Relaxed structures from a DFT study of an O vacancy near the interface of HfO2/SiO2 on Si0.75Ge0.25(001) strained to Si

They can include metastable forms and reference structures, such as a clean host or a free molecule. Learned potentials proposed many of the starting structures, and made any amorphous part.

A reaction's end (Ge22H7Hf33NO129Si100), relaxed in r2SCAN:
292
Lattice="10.8885 0 0 0 10.8885 0 1.0626 -0.3853 38.1647" pbc="T T T"
O 2.841 2.77 0.086
O 8.31 8.139 0.129
Si 4.05 3.864 0.22
Si 9.477 9.272 0.195
Si 1.594 1.751 0.328
Si 1.999 7.061 0.292
Si 4.068 9.394 0.276
Si 7.204 6.983 0.396
Si 7.503 1.803 0.486
Si 9.142 3.574 0.482
Ge 2.828 0.061 1.54
Si 0.243 8.141 1.497
Si 8.518 0.054 1.634
Si 5.678 2.778 1.608
Si 3.073 5.511 1.637
Ge 5.588 8.185 1.623
Ge 8.303 5.393 1.729
Ge 0.066 2.759 1.762
Si 4.294 1.38 2.935
Ge 1.557 4.216 2.992
Si 9.806 6.793 2.958
Si 1.519 9.527 2.967
Ge 7.018 9.618 2.964
Si 6.917 4.097 3.133
Si 4.337 6.813 3.107
Si 9.767 1.299 3.173
Ge 8.398 8.163 4.344
Si 5.612 0.046 4.369
Ge 2.93 2.741 4.353
Si 8.347 2.719 4.425
Si 0.201 5.512 4.43
Si 2.911 8.206 4.367
Si 0.259 -0.038 4.467
Si 5.653 5.482 4.512
Si 6.975 1.373 5.748
Si 1.587 1.375 5.803
Si 4.257 4.113 5.775
Si 9.735 4.102 5.778
Si 7.04 6.838 5.83
Si 1.564 6.86 5.75
Si 9.737 9.525 5.764
Si 4.283 9.556 5.767
Ge 8.354 0.006 7.128
Ge 5.61 2.726 7.134
Si 2.965 0.05 7.166
Si 0.209 2.74 7.161
Ge 2.905 5.487 7.153
Si 8.412 5.477 7.174
Si 5.651 8.205 7.171
Ge 11.064 8.156 7.161
Si 9.732 1.371 8.519
Si 1.548 4.115 8.549
Ge 6.994 4.122 8.537
Si 4.305 6.824 8.544
Ge 1.559 9.574 8.536
Si 4.294 1.386 8.581
Si 9.728 6.81 8.598
Si 7.007 9.55 8.564
Si 11.03 0.007 9.91
Si 5.692 0.053 9.934
Ge 8.349 2.691 9.943
Si 2.954 2.804 9.904
Si 5.625 5.472 9.937
Si 8.357 8.189 9.939
Si 11.11 5.465 9.95
Ge 2.939 8.177 9.952
Si 1.554 1.403 11.125
Si 9.705 4.114 11.248
Si 6.976 6.831 11.278
Si 4.355 9.578 11.255
Si 6.995 1.357 11.424
Si 4.314 4.126 11.37
Si 1.56 6.818 11.364
Si 9.685 9.547 11.354
Ge 2.953 0.107 12.5
Ge 11.059 2.679 12.522
Ge 8.334 5.456 12.655
Si 3.004 5.551 12.735
Ge 5.652 8.207 12.708
Si 11.058 8.181 12.711
Si 8.321 -0.04 12.814
Si 5.671 2.769 12.8
Ge 1.555 4.094 13.876
Si 1.631 9.603 13.873
Si 9.763 1.338 14.027
Si 4.283 1.336 14.065
Si 9.668 6.831 14.087
Si 7.013 4.158 14.206
Si 4.293 6.932 14.22
Ge 6.995 9.47 14.351
Si 2.638 2.515 15.206
Si 10.906 5.228 15.228
Si 0.532 0.219 15.265
Si 8.735 2.965 15.325
Si 3.225 8.775 15.367
Si 5.036 10.42 15.4
Si 6.092 5.997 15.458
Si 8.004 7.603 15.597
O 1.562 1.402 15.738
O 9.842 4.093 15.812
H 0.794 5.859 16.317
O 3.111 3.316 16.537
O 8.256 2.141 16.66
O 11.123 10.302 16.667
H 5.291 -0.037 16.808
O 2.406 8.674 16.835
O 5.425 5.726 16.955
O 8.617 7.815 17.142
Si 1.176 9.405 17.649
O 6.575 3.608 17.885
Si 7.921 2.728 18.135
Si 2.675 3.408 18.091
O 1.154 4.009 18.242
Si 5.456 4.719 18.222
O 10.081 5.886 18.173
Si 9.677 7.443 18.337
O 11.05 8.311 18.277
O 9.3 3.448 18.637
O 2.757 1.936 18.747
O 3.938 4.291 18.66
H 5.503 8.045 18.66
Si 10.569 4.475 18.824
O 1.892 10.301 18.807
H 4.208 8.921 19.142
O 7.423 1.603 19.155
N 4.859 8.192 19.432
O 6.057 5.519 19.485
H 4.324 7.333 19.532
Si 2.08 0.795 19.669
O 8.948 7.695 19.786
O 0.607 1.365 20.056
O 6.714 10.151 20.149
Si 7.562 0.614 20.423
O 10.762 4.712 20.396
O 9.166 0.337 20.544
O 2.946 0.537 21
Si 6.404 5.144 21.022
Si 10.422 1.074 21.211
O 7.846 4.494 21.294
Si 9.156 7.98 21.379
Hf 5.935 8.796 21.365
O 5.274 4.109 21.591
O 6.339 6.622 21.703
O 10.335 8.941 21.726
O 7.123 1.257 21.828
O 3.283 5.754 21.823
Hf 9.741 4.475 22.014
O 10.06 2.431 22.09
O 9.308 6.577 22.242
O 4.156 8.226 22.202
O 7.799 8.545 22.164
O 2.838 3.123 22.305
O 1.555 7.681 22.296
Si 3.884 4.337 22.355
O 11.051 0.271 22.471
Si 3.003 7.152 22.584
O 5.325 10.318 22.692
Hf 3.159 0.994 22.934
O 11.312 4.829 23.317
Hf 0.672 9.215 23.27
Hf 7.557 6.634 23.499
O 2.549 9.947 23.454
Hf 6.558 0.834 23.677
O 4.889 1.958 23.737
O 1.603 1.789 23.893
O 3.833 4.568 24.01
O 6.471 4.985 23.984
Hf 10.438 1.516 24.118
O 8.866 4.847 24.115
O 8.418 1.959 24.183
O 3.314 7.144 24.247
Hf 1.842 3.8 24.342
O 5.872 7.576 24.264
Hf 4.451 9.164 24.257
O 11.459 7.803 24.809
Hf 10.423 6.017 24.908
O 10.626 10.567 24.877
O 8.721 7.436 24.955
O 6.237 10.113 25.009
O 3.728 0.314 25.203
Hf 7.509 3.581 25.17
Hf 5.035 5.885 25.164
O 10.997 3.049 25.413
O 6.569 1.639 25.692
O 1.364 5.451 25.655
Hf 4.534 2.175 25.871
O 2.711 2.99 26.067
O 5.586 3.979 26.095
Hf 2.151 7.291 26.171
O 3.703 8.752 26.17
O 6.698 6.235 26.501
O 3.755 5.994 26.684
O 8.597 9.742 26.68
O 9.771 5.969 26.778
Hf 6.813 -0.27 26.887
Hf 8.286 7.559 26.949
Hf 10.517 10.393 26.938
O 1.448 0.749 26.992
O 1.269 9.09 27.024
Hf 3.016 10.446 27.046
O 7.99 3.723 27.067
O 9.921 1.425 27.182
Hf 0.935 2.69 27.317
O 4.683 0.862 27.505
O 6.476 8.798 27.705
Hf 6.505 4.882 28.062
O 1.945 6.883 28.241
O 9.962 7.916 28.185
O 7.258 1.097 28.335
O 10.38 3.881 28.361
Hf 8.869 2.458 28.528
O 2.231 3.768 28.484
O 4.897 3.641 28.623
Hf 3.374 5.448 28.66
O 8.015 6.139 28.725
Hf 9.946 5.824 28.914
O 5.22 6.363 29.016
O 2.766 9.697 29.012
O 10.613 10.309 29.025
Hf 0.826 8.484 29.13
Hf 5.59 1.842 29.357
O 0.92 1.837 29.502
Hf 5.756 8.309 29.54
O 7.293 3.429 29.561
O 5.398 10.463 29.823
O 3.72 1.479 30.053
O 11.061 6.91 30.275
O 9.27 1.847 30.428
Hf 2.351 2.942 30.359
O 2.896 5.084 30.547
O 7.375 8.194 30.516
Hf 10.891 0.461 30.736
Hf 3.589 10.335 30.671
O 9.53 4.634 30.895
O 4.39 8.443 31.041
O 0.919 9.335 31.039
O 5.845 2.469 31.395
Hf 7.921 3.21 31.547
O 1.94 0.83 31.758
O 1.047 3.657 31.814
Si 10.568 4.474 32.113
Si 7.703 8.38 32.087
O 3.495 3.35 32.231
O 7.064 4.897 32.223
Hf 11.156 7.84 32.29
O 9.876 0.062 32.432
O 2.383 7.183 32.417
O 9.163 7.816 32.354
O 7.454 9.924 32.474
Hf 2.504 5.154 32.617
Si 4.826 2.57 32.669
O 7.803 1.678 32.789
O 11.225 5.785 32.78
O 6.49 7.561 32.897
O 3.202 9.81 32.857
O 4.255 1.089 33.048
Si 8.404 0.217 33.078
Si 2.741 0.448 33.146
O 4.715 5.915 33.094
Hf 4.045 7.924 33.108
O 9.746 3.559 33.214
Si 6.365 5.91 33.235
O 5.436 3.294 34
O 11.191 8.697 34.083
O 1.917 0.758 34.464
O 2.429 5.164 34.582
O 7.178 5.816 34.649
O 8.26 0.038 34.705
Si 9.968 3.411 34.873
O 3.409 7.58 34.97
O 11.497 2.863 35.211
O 8.778 2.484 35.418
O 9.629 4.891 35.415
O 9.252 7.448 35.393
O 3.48 2.522 35.483
Si 5.107 2.775 35.526
Si 10.752 8.116 35.513
Si 1.947 1.942 35.581
Si 8.48 6.039 35.606
Si 2.432 6.421 35.596
Si 7.797 1.214 35.709
O 6.184 1.541 35.666
O 11.813 6.954 35.883
O 5.442 3.773 36.778
O 10.81 9.195 36.762
O 1.851 1.256 37.047
O 2.842 5.851 37.069
O 7.866 5.969 37.11
O 8.116 0.752 37.217
H 5.783 9.583 37.234
H 10.708 3.627 37.332
O 4.014 7.912 37.969

A reaction's end (Ge22H7Hf33NO129Si100), relaxed in r2SCAN:
292
Lattice="10.8885 0 0 0 10.8885 0 1.0626 -0.3853 38.1647" pbc="T T T"
O 2.856 2.778 0.077
O 8.324 8.146 0.123
Si 4.062 3.874 0.221
Si 9.49 9.281 0.199
Si 1.609 1.76 0.331
Si 2.013 7.07 0.297
Si 4.083 9.401 0.278
Si 7.219 6.991 0.402
Si 7.517 1.813 0.489
Si 9.157 3.584 0.485
Ge 2.843 0.069 1.542
Si 0.259 8.153 1.5
Si 8.532 0.064 1.635
Si 5.692 2.789 1.607
Si 3.087 5.52 1.639
Ge 5.603 8.195 1.628
Ge 8.319 5.403 1.733
Ge 0.082 2.77 1.764
Si 4.309 1.391 2.937
Ge 1.573 4.226 2.996
Si 9.823 6.806 2.962
Si 1.534 9.537 2.972
Ge 7.035 9.628 2.968
Si 6.931 4.106 3.134
Si 4.352 6.821 3.11
Si 9.782 1.309 3.174
Ge 8.418 8.176 4.349
Si 5.63 0.059 4.37
Si 8.362 2.729 4.427
Ge 2.947 2.752 4.356
Si 0.219 5.525 4.433
Si 2.928 8.215 4.37
Si 0.274 -0.027 4.47
Si 5.667 5.489 4.514
Si 1.605 1.386 5.805
Si 6.992 1.384 5.753
Si 4.274 4.121 5.783
Si 9.751 4.114 5.777
Si 7.056 6.848 5.825
Si 1.583 6.869 5.756
Si 9.757 9.538 5.774
Si 4.302 9.569 5.765
Ge 8.372 0.022 7.138
Ge 5.627 2.733 7.144
Si 2.984 0.061 7.166
Si 0.227 2.755 7.16
Ge 2.923 5.496 7.162
Si 8.429 5.491 7.17
Ge 0.201 8.17 7.168
Si 5.672 8.217 7.163
Si 9.755 1.39 8.523
Ge 7.013 4.139 8.536
Si 4.327 6.847 8.541
Ge 1.588 9.589 8.544
Si 4.31 1.389 8.59
Si 1.564 4.122 8.555
Si 9.745 6.822 8.595
Si 7.025 9.553 8.564
Si 5.699 0.038 9.938
Si 11.058 0.029 9.911
Ge 8.372 2.718 9.943
Si 2.963 2.804 9.913
Si 5.649 5.499 9.932
Si 11.124 5.482 9.948
Si 8.391 8.21 9.941
Ge 2.974 8.193 9.963
Si 1.581 1.397 11.154
Si 9.731 4.135 11.263
Si 4.319 4.161 11.346
Si 7.004 6.858 11.276
Si 4.37 9.586 11.304
Si 7.016 1.356 11.39
Si 1.562 6.849 11.353
Si 9.733 9.559 11.355
Ge 11.079 2.69 12.531
Ge 2.923 0.066 12.562
Si 5.667 2.764 12.725
Ge 8.367 5.506 12.665
Si 2.99 5.574 12.715
Ge 5.69 8.194 12.745
Si 11.159 8.268 12.736
Si 8.373 -0.007 12.783
Ge 1.562 4.112 13.89
Si 9.821 1.323 14.043
Si 4.282 1.389 14.025
Si 1.795 9.495 14.05
Si 7.066 4.077 14.113
Si 9.767 6.873 14.066
Si 4.228 6.973 14.216
Ge 6.995 9.582 14.323
Si 2.635 2.519 15.211
Si 0.58 0.162 15.273
Si 8.765 2.95 15.316
Si 10.921 5.24 15.252
Si 5.808 5.663 15.324
Si 5.085 10.567 15.39
H 7.073 6.749 15.529
Si 8.254 7.901 15.567
O 1.583 1.385 15.741
O 9.824 4.119 15.815
Si 3.568 8.69 15.804
H 0.781 5.855 16.367
O 8.202 2.185 16.646
O 3.087 3.316 16.559
H 5.497 0.215 16.723
O 11.056 10.335 16.707
O 5.357 5.371 16.857
O 2.239 8.633 16.854
N 4.835 8.201 16.985
O 8.664 7.893 17.158
H 4.63 7.374 17.534
H 5.101 8.94 17.629
Si 1.104 9.413 17.685
Si 2.62 3.387 18.103
O 6.508 3.456 18.129
Si 7.913 2.649 18.166
O 1.101 3.997 18.237
O 10.02 5.885 18.207
Si 5.397 4.604 18.279
Si 9.656 7.45 18.394
O 10.991 8.343 18.382
O 9.269 3.416 18.661
O 3.874 4.24 18.733
O 2.693 1.917 18.75
Si 10.525 4.462 18.828
O 1.828 10.301 18.838
O 7.529 1.398 19.088
O 5.996 5.553 19.447
Si 2.028 0.782 19.678
O 8.894 7.675 19.835
O 11.439 1.352 20.074
O 6.684 10.016 20.145
Si 7.554 0.491 20.412
O 10.743 4.691 20.403
O 9.147 0.211 20.637
O 2.902 0.554 21.016
Si 6.401 5.157 20.972
Si 10.393 1.024 21.235
O 7.839 4.489 21.245
Si 9.168 7.957 21.415
Hf 6 8.759 21.486
O 5.28 4.132 21.581
O 6.392 6.626 21.681
O 10.354 8.911 21.741
O 7.068 1.177 21.784
O 3.246 5.724 21.821
Hf 9.719 4.436 22.006
O 4.146 8.192 22.032
O 10.017 2.39 22.099
O 2.849 3.11 22.316
Si 3.886 4.332 22.346
O 9.313 6.548 22.266
O 1.546 7.666 22.302
O 7.846 8.545 22.264
O 11.065 0.253 22.495
Si 3.009 7.152 22.528
O 5.383 10.245 22.731
Hf 3.134 1.001 22.928
O 11.293 4.792 23.315
Hf 0.688 9.2 23.276
O 2.583 9.922 23.441
Hf 7.574 6.605 23.52
Hf 6.573 0.818 23.681
O 4.892 1.919 23.73
O 1.592 1.786 23.897
O 3.838 4.564 24.005
O 6.463 4.97 23.981
Hf 10.434 1.506 24.132
O 8.856 4.83 24.127
O 8.402 1.939 24.172
O 3.339 7.175 24.203
O 5.868 7.583 24.207
Hf 1.843 3.799 24.337
Hf 4.429 9.167 24.29
O 11.461 7.796 24.817
Hf 10.426 6.003 24.903
O 10.633 10.563 24.892
O 8.73 7.425 24.961
O 6.217 10.119 25.043
Hf 5.03 5.887 25.146
O 3.71 0.299 25.217
Hf 7.495 3.569 25.175
O 10.996 3.043 25.421
O 1.376 5.448 25.635
O 6.568 1.639 25.697
Hf 4.532 2.162 25.869
O 2.712 2.982 26.062
O 5.579 3.976 26.093
Hf 2.151 7.287 26.171
O 3.71 8.741 26.191
O 6.697 6.239 26.48
O 3.754 5.993 26.669
O 8.597 9.741 26.683
O 9.79 5.967 26.778
Hf 6.813 10.616 26.91
O 1.45 0.746 27.007
Hf 8.293 7.558 26.953
O 1.275 9.089 27.028
Hf 10.516 10.388 26.95
O 7.99 3.726 27.065
Hf 3.014 10.444 27.065
O 9.918 1.422 27.186
Hf 0.937 2.686 27.322
O 4.683 0.865 27.509
O 6.487 8.789 27.713
Hf 6.506 4.887 28.053
O 1.942 6.877 28.232
O 9.967 7.92 28.185
O 7.259 1.105 28.343
O 10.384 3.882 28.361
Hf 8.872 2.463 28.534
O 2.237 3.765 28.48
O 4.9 3.648 28.624
Hf 3.377 5.445 28.657
O 8.018 6.144 28.71
Hf 9.952 5.824 28.915
O 5.222 6.365 29.006
O 2.766 9.693 29.026
O 10.617 10.308 29.033
Hf 0.83 8.483 29.138
Hf 5.593 1.853 29.361
O 0.923 1.84 29.505
Hf 5.762 8.305 29.548
O 7.298 3.441 29.56
O 5.405 10.46 29.817
O 3.725 1.481 30.054
O 11.067 6.909 30.273
O 9.274 1.852 30.429
Hf 2.354 2.944 30.361
O 2.899 5.088 30.542
O 7.381 8.186 30.522
Hf 10.897 0.463 30.744
Hf 3.601 10.337 30.679
O 9.536 4.641 30.892
O 4.398 8.445 31.045
O 0.916 9.335 31.045
O 5.848 2.478 31.393
Hf 7.926 3.218 31.552
O 1.944 0.832 31.76
O 1.051 3.661 31.812
Si 10.573 4.479 32.112
Si 7.709 8.382 32.093
O 3.5 3.355 32.228
O 7.07 4.905 32.224
Hf 11.162 7.843 32.301
O 9.879 0.07 32.436
O 2.39 7.187 32.418
O 9.169 7.818 32.358
O 7.461 9.928 32.471
Hf 2.51 5.159 32.621
Si 4.831 2.576 32.67
O 7.802 1.681 32.785
O 11.231 5.787 32.78
O 6.496 7.567 32.905
O 3.208 9.813 32.856
O 4.26 1.092 33.04
Si 8.405 0.223 33.081
Si 2.746 0.452 33.148
O 4.721 5.919 33.096
Hf 4.051 7.927 33.117
O 9.748 3.564 33.209
Si 6.371 5.914 33.241
O 5.442 3.298 33.999
O 11.197 8.704 34.086
O 1.924 0.762 34.466
O 2.435 5.171 34.582
O 8.259 0.044 34.705
O 7.185 5.819 34.653
Si 9.974 3.416 34.872
O 3.413 7.585 34.973
O 11.503 2.867 35.204
O 8.782 2.488 35.411
O 9.636 4.897 35.41
O 9.258 7.454 35.39
O 3.486 2.53 35.475
Si 5.113 2.783 35.529
Si 10.757 8.123 35.519
Si 1.954 1.948 35.583
Si 8.488 6.045 35.611
Si 2.436 6.425 35.602
Si 7.801 1.221 35.714
O 6.189 1.547 35.666
O 11.816 6.956 35.879
O 5.45 3.784 36.774
O 10.821 9.203 36.763
O 1.862 1.265 37.048
O 2.848 5.86 37.072
O 7.878 5.975 37.114
O 8.127 0.762 37.218
H 5.797 9.589 37.236
H 10.717 3.636 37.331
O 4.032 7.917 37.965

A reaction's end (Ge22H7Hf33NO129Si100), relaxed in r2SCAN:
292
Lattice="10.8885 0 0 0 10.8885 0 1.0626 -0.3853 38.1647" pbc="T T T"
O 2.842 2.771 0.085
O 8.31 8.14 0.128
Si 4.051 3.865 0.219
Si 9.478 9.273 0.194
Si 1.595 1.752 0.327
Si 2 7.061 0.291
Si 4.069 9.395 0.275
Si 7.205 6.983 0.396
Si 7.505 1.804 0.485
Si 9.144 3.575 0.481
Ge 2.829 0.062 1.539
Si 0.244 8.142 1.497
Si 8.519 0.055 1.633
Si 5.679 2.779 1.607
Si 3.075 5.511 1.636
Ge 5.588 8.185 1.623
Ge 8.304 5.394 1.728
Ge 0.067 2.759 1.761
Si 4.295 1.381 2.935
Ge 1.558 4.217 2.991
Si 9.807 6.794 2.958
Si 1.52 9.528 2.966
Ge 7.019 9.618 2.963
Si 6.918 4.098 3.132
Si 4.338 6.814 3.107
Si 9.768 1.3 3.172
Ge 8.399 8.164 4.343
Si 5.613 0.046 4.369
Ge 2.931 2.742 4.352
Si 8.348 2.72 4.424
Si 0.202 5.513 4.429
Si 2.912 8.207 4.366
Si 0.26 -0.037 4.466
Si 5.654 5.482 4.511
Si 6.976 1.374 5.747
Si 1.565 6.86 5.749
Si 1.589 1.376 5.802
Si 4.258 4.114 5.774
Si 9.736 4.103 5.777
Si 7.041 6.839 5.829
Si 9.738 9.526 5.763
Si 4.284 9.556 5.766
Ge 8.355 0.007 7.128
Ge 5.611 2.727 7.133
Si 2.966 0.051 7.165
Si 0.21 2.741 7.16
Ge 2.906 5.488 7.152
Si 8.413 5.478 7.173
Si 5.652 8.206 7.17
Ge 11.065 8.157 7.16
Si 9.733 1.372 8.518
Si 1.549 4.116 8.547
Ge 6.996 4.123 8.536
Si 4.306 6.825 8.543
Ge 1.56 9.575 8.535
Si 4.295 1.387 8.58
Si 9.729 6.81 8.598
Si 7.008 9.551 8.563
Si 11.031 0.008 9.909
Si 5.693 0.054 9.933
Ge 8.35 2.692 9.942
Si 2.955 2.806 9.903
Si 5.626 5.473 9.936
Si 11.111 5.466 9.949
Si 8.358 8.191 9.938
Ge 2.941 8.178 9.951
Si 1.555 1.404 11.124
Si 9.707 4.115 11.247
Si 6.977 6.832 11.277
Si 4.356 9.579 11.254
Si 6.996 1.358 11.423
Si 4.315 4.127 11.368
Si 1.561 6.819 11.363
Si 9.686 9.548 11.353
Ge 2.954 0.108 12.499
Ge 11.06 2.68 12.521
Ge 8.336 5.458 12.654
Si 3.006 5.552 12.734
Ge 5.654 8.208 12.707
Si 11.059 8.182 12.71
Si 8.323 -0.039 12.813
Si 5.672 2.77 12.799
Ge 1.556 4.095 13.875
Si 1.632 9.604 13.872
Si 9.764 1.339 14.026
Si 4.284 1.337 14.065
Si 9.669 6.832 14.086
Si 7.015 4.159 14.204
Si 4.294 6.933 14.219
Ge 6.996 9.47 14.35
Si 2.639 2.516 15.205
Si 10.908 5.23 15.227
Si 0.533 0.22 15.263
Si 8.736 2.966 15.324
Si 3.225 8.775 15.366
Si 5.036 10.421 15.399
Si 6.094 5.998 15.456
Si 8.005 7.604 15.597
O 1.564 1.402 15.738
O 9.843 4.094 15.811
H 0.795 5.86 16.316
O 3.112 3.316 16.537
O 8.256 2.143 16.657
O 11.123 10.303 16.665
H 5.292 -0.038 16.807
O 2.406 8.674 16.834
O 5.427 5.724 16.953
O 8.618 7.816 17.141
Si 1.177 9.407 17.647
O 6.572 3.605 17.888
Si 7.922 2.727 18.134
Si 2.675 3.409 18.091
O 1.154 4.009 18.241
Si 5.457 4.719 18.221
O 10.083 5.887 18.172
Si 9.678 7.444 18.337
O 11.05 8.313 18.277
O 9.299 3.45 18.635
O 2.757 1.939 18.748
O 3.937 4.294 18.659
H 5.498 8.064 18.656
Si 10.569 4.476 18.822
O 1.894 10.303 18.804
O 7.428 1.599 19.152
H 4.193 8.916 19.151
N 4.856 8.194 19.433
O 6.058 5.52 19.483
H 4.334 7.326 19.528
Si 2.081 0.796 19.668
O 8.949 7.696 19.786
O 0.607 1.364 20.055
O 6.715 10.15 20.149
Si 7.563 0.613 20.423
O 10.762 4.713 20.395
O 9.167 0.336 20.547
O 2.946 0.537 20.999
Si 6.404 5.144 21.021
Si 10.424 1.074 21.211
O 7.846 4.494 21.294
Si 9.157 7.98 21.379
Hf 5.936 8.796 21.364
O 5.275 4.11 21.59
O 6.339 6.622 21.703
O 10.336 8.941 21.726
O 7.123 1.258 21.826
O 3.284 5.754 21.822
Hf 9.742 4.475 22.013
O 10.062 2.432 22.089
O 9.308 6.577 22.241
O 4.156 8.226 22.202
O 7.8 8.545 22.164
O 2.838 3.123 22.304
O 1.555 7.681 22.296
Si 3.884 4.337 22.354
O 11.054 0.272 22.471
Si 3.003 7.152 22.584
O 5.326 10.318 22.691
Hf 3.159 0.994 22.934
O 11.313 4.829 23.317
Hf 0.673 9.215 23.27
Hf 7.558 6.634 23.498
O 2.55 9.947 23.454
Hf 6.559 0.834 23.675
O 4.89 1.958 23.736
O 1.604 1.789 23.894
O 3.834 4.567 24.009
O 6.472 4.985 23.983
Hf 10.44 1.516 24.118
O 8.867 4.847 24.114
O 8.418 1.959 24.181
O 3.314 7.143 24.247
Hf 1.843 3.8 24.341
O 5.873 7.576 24.263
Hf 4.452 9.164 24.257
O 11.46 7.803 24.809
Hf 10.423 6.017 24.907
O 10.627 10.568 24.876
O 8.722 7.435 24.955
O 6.238 10.113 25.008
O 3.729 0.314 25.203
Hf 7.51 3.581 25.169
Hf 5.036 5.885 25.163
O 10.998 3.049 25.413
O 6.57 1.639 25.691
O 1.365 5.451 25.654
Hf 4.535 2.175 25.87
O 2.712 2.991 26.067
O 5.587 3.979 26.094
Hf 2.152 7.291 26.171
O 3.704 8.753 26.17
O 6.699 6.235 26.5
O 3.756 5.994 26.683
O 8.598 9.742 26.679
O 9.772 5.969 26.777
Hf 6.814 -0.27 26.886
Hf 8.287 7.559 26.948
Hf 10.518 10.393 26.938
O 1.449 0.749 26.991
O 1.27 9.09 27.023
Hf 3.017 10.447 27.045
O 7.991 3.723 27.067
O 9.922 1.425 27.181
Hf 0.936 2.69 27.317
O 4.684 0.863 27.504
O 6.477 8.798 27.704
Hf 6.506 4.882 28.062
O 1.946 6.884 28.24
O 9.963 7.916 28.185
O 7.259 1.097 28.334
O 10.381 3.881 28.36
Hf 8.87 2.458 28.528
O 2.232 3.769 28.484
O 4.898 3.641 28.622
Hf 3.375 5.448 28.66
O 8.016 6.139 28.724
Hf 9.947 5.824 28.913
O 5.221 6.363 29.015
O 2.767 9.697 29.012
O 10.614 10.309 29.024
Hf 0.827 8.484 29.13
Hf 5.591 1.842 29.356
O 0.921 1.837 29.501
Hf 5.757 8.309 29.539
O 7.294 3.429 29.56
O 5.4 10.463 29.822
O 3.72 1.479 30.053
O 11.062 6.91 30.274
O 9.271 1.847 30.427
Hf 2.352 2.942 30.358
O 2.897 5.084 30.547
O 7.377 8.194 30.515
Hf 10.892 0.462 30.735
Hf 3.59 10.335 30.67
O 9.531 4.634 30.895
O 4.392 8.444 31.04
O 0.919 9.335 31.038
O 5.846 2.469 31.394
Hf 7.922 3.21 31.547
O 1.94 0.83 31.758
O 1.048 3.657 31.813
Si 10.569 4.474 32.113
Si 7.704 8.38 32.086
O 3.496 3.35 32.23
O 7.065 4.897 32.222
Hf 11.157 7.84 32.29
O 9.877 0.062 32.431
O 2.384 7.183 32.416
O 9.164 7.816 32.353
O 7.455 9.924 32.473
Hf 2.505 5.154 32.617
Si 4.827 2.57 32.668
O 7.803 1.678 32.789
O 11.226 5.785 32.78
O 6.492 7.561 32.896
O 3.202 9.809 32.856
O 4.256 1.089 33.047
Si 8.405 0.217 33.078
Si 2.742 0.448 33.145
O 4.716 5.915 33.093
Hf 4.046 7.924 33.107
O 9.747 3.559 33.213
Si 6.366 5.91 33.234
O 5.437 3.294 33.999
O 11.192 8.697 34.082
O 1.918 0.758 34.464
O 2.43 5.164 34.582
O 7.179 5.816 34.648
O 8.261 0.038 34.704
Si 9.969 3.411 34.872
O 3.411 7.581 34.97
O 11.498 2.863 35.21
O 8.779 2.484 35.418
O 9.63 4.891 35.415
O 9.253 7.448 35.392
O 3.481 2.522 35.482
Si 5.108 2.775 35.526
Si 10.753 8.117 35.513
Si 1.948 1.942 35.58
Si 8.482 6.039 35.605
Si 2.433 6.421 35.595
Si 7.798 1.215 35.709
O 6.185 1.541 35.666
O 11.815 6.954 35.882
O 5.443 3.773 36.776
O 10.811 9.195 36.762
O 1.853 1.256 37.047
O 2.843 5.852 37.068
O 7.867 5.97 37.109
O 8.117 0.752 37.217
H 5.784 9.584 37.233
H 10.709 3.628 37.331
O 4.015 7.913 37.968
